Relaxed structures from a DFT study of Hf on Si's site next to interstitial H in SiO2 (P3221)

They can include metastable forms, forms that only their symmetry keeps from distorting, and reference structures, such as a clean host or a free molecule. Many lattices were held, and may come from another functional. Learned potentials proposed many of the starting structures, and made any amorphous part.

A supercell with the defect (1 H, 1 Hf, 96 O and 47 Si atoms, charge +1), relaxed in r2SCAN:
145
Lattice="-12.2981 4.2602 0 -2.4596 -12.7805 0 7.3788 4.2602 10.8321" pbc="T T T"
Si -8.557 -6.263 0.015
Si -3.643 -6.247 0.001
Si -1.106 -1.963 0.023
Si -8.559 2.28 0.014
Si -6.117 -1.96 0.058
O -9.526 -1.959 0.482
O -7.059 2.613 0.519
O -4.569 -10.251 0.631
O -12.026 -6.053 0.612
O -2.17 -6.021 0.62
O -7.1 -6.026 0.665
O -4.652 -1.715 0.692
O -11.948 2.514 0.695
O -2.171 -11.088 1.145
O -12.005 -2.516 1.139
O -4.574 1.818 1.071
O -9.569 -6.794 1.16
O -4.624 -6.761 1.176
O -7.088 -2.513 1.24
O -2.151 -2.448 1.161
O -9.457 1.751 1.267
Si -6.047 2.066 1.649
Si -8.635 -2.492 1.713
Si -3.61 -10.785 1.817
Si -11.042 -6.581 1.783
Si -6.087 -6.54 1.811
Si -1.165 -6.523 1.783
Si -3.617 -2.271 1.801
Si -10.95 2.003 1.865
O -6.615 0.65 2.192
O -9.124 -3.906 2.309
O -11.562 -7.977 2.405
O -6.605 -7.931 2.439
O -1.674 -7.902 2.443
O -4.131 -3.677 2.411
O -11.46 0.59 2.45
O -1.761 0.661 2.507
O -1.087 -5.393 2.938
O -8.786 -1.444 2.945
O -6.011 3.073 2.915
O -3.518 -9.672 2.981
O -11.026 -5.515 3.003
O -6.01 -5.431 2.989
O -3.563 -1.202 3.02
O 1.378 -1.172 3.068
Si -7.538 -8.571 3.587
Si -2.609 -8.503 3.615
Si -10.036 -4.38 3.571
Si -5.043 -4.299 3.589
Si -0.122 -4.285 3.597
Hf -7.713 -0.015 3.588
Si -10.028 4.311 3.637
Si -2.632 -0.05 3.659
O -3.567 -7.357 4.226
O -10.906 -3.178 4.206
O -5.98 -3.128 4.242
O -1.024 -3.117 4.247
O 1.324 1.232 4.195
O -8.481 -7.462 4.269
O -3.706 0.956 4.384
O -8.757 1.34 4.409
O -9.073 -4.949 4.737
H -5.282 -0.073 4.717
O -4.129 3.55 4.718
O -1.692 -9.076 4.82
O -4.115 -4.866 4.784
O 0.8 -4.935 4.752
O -1.683 -0.652 4.815
O -6.133 -0.577 4.839
O -9.087 3.863 4.887
Si -8.55 -6.318 5.41
Si -3.598 -6.266 5.417
Si 1.323 -6.324 5.374
Si -1.071 -2.018 5.426
Si -3.641 2.209 5.45
Si 1.298 2.301 5.416
Si -5.883 -2.133 5.491
Si -8.597 2.481 5.548
O -7.081 -6.05 6.024
O -2.13 -6.057 6.05
O -9.488 -1.79 5.982
O 0.393 -1.702 6.023
O -2.158 2.417 6.022
O -7.051 2.545 6.023
O -4.424 -1.97 6.084
O 2.761 2.518 6.062
O -4.61 -6.762 6.576
O 0.34 -6.811 6.563
O -1.98 -2.593 6.645
O -7.036 -2.398 6.551
O -4.645 1.775 6.637
O 0.31 1.76 6.579
O -7.088 5.978 6.587
O 2.83 -2.251 6.816
Si -6.08 -6.534 7.198
Si -1.117 -6.539 7.218
Si -8.522 -2.256 7.197
Si -1.149 1.989 7.222
Si 3.753 1.998 7.229
Si -3.437 -2.411 7.297
Si 1.292 -2.152 7.293
Si -6.114 2.042 7.253
O -8.984 -3.666 7.814
O 0.79 -3.577 7.84
O -4.144 4.864 7.843
O -1.657 -7.889 7.918
O -4.02 -3.765 7.938
O -6.657 0.647 7.854
O -1.67 0.619 7.893
O 3.186 0.638 7.89
O -6.04 -5.39 8.342
O -1.03 -5.388 8.348
O -1.108 3.151 8.346
O 3.797 -5.392 8.352
O -3.468 -1.239 8.392
O 3.879 3.122 8.388
O -6.065 3.159 8.412
O 1.224 -1.052 8.472
Si 2.373 -8.515 9.002
Si -5.104 -4.278 9.034
Si -0.131 -4.223 9
Si -7.581 0.014 9.028
Si -2.616 -0.029 9.031
Si -5.068 4.271 9.03
Si -0.188 4.282 9.041
Si 2.248 0.046 9.069
O 1.462 -7.327 9.603
O -6.03 -3.072 9.577
O -3.668 1.06 9.594
O -1.093 -3.107 9.663
O 3.779 -3.106 9.666
O 1.343 1.211 9.709
O -5.954 5.434 9.7
O -1.142 5.43 9.67
O 0.851 -4.819 10.14
O -6.657 -0.621 10.194
O -1.697 -0.602 10.231
O 3.195 -0.601 10.209
O -4.119 3.604 10.154
O 5.767 3.678 10.187
O -4.294 -4.885 10.285
O 0.692 3.667 10.254
Si 1.377 -6.206 10.763
Si -6.112 -2.014 10.805
Si -3.658 2.184 10.758
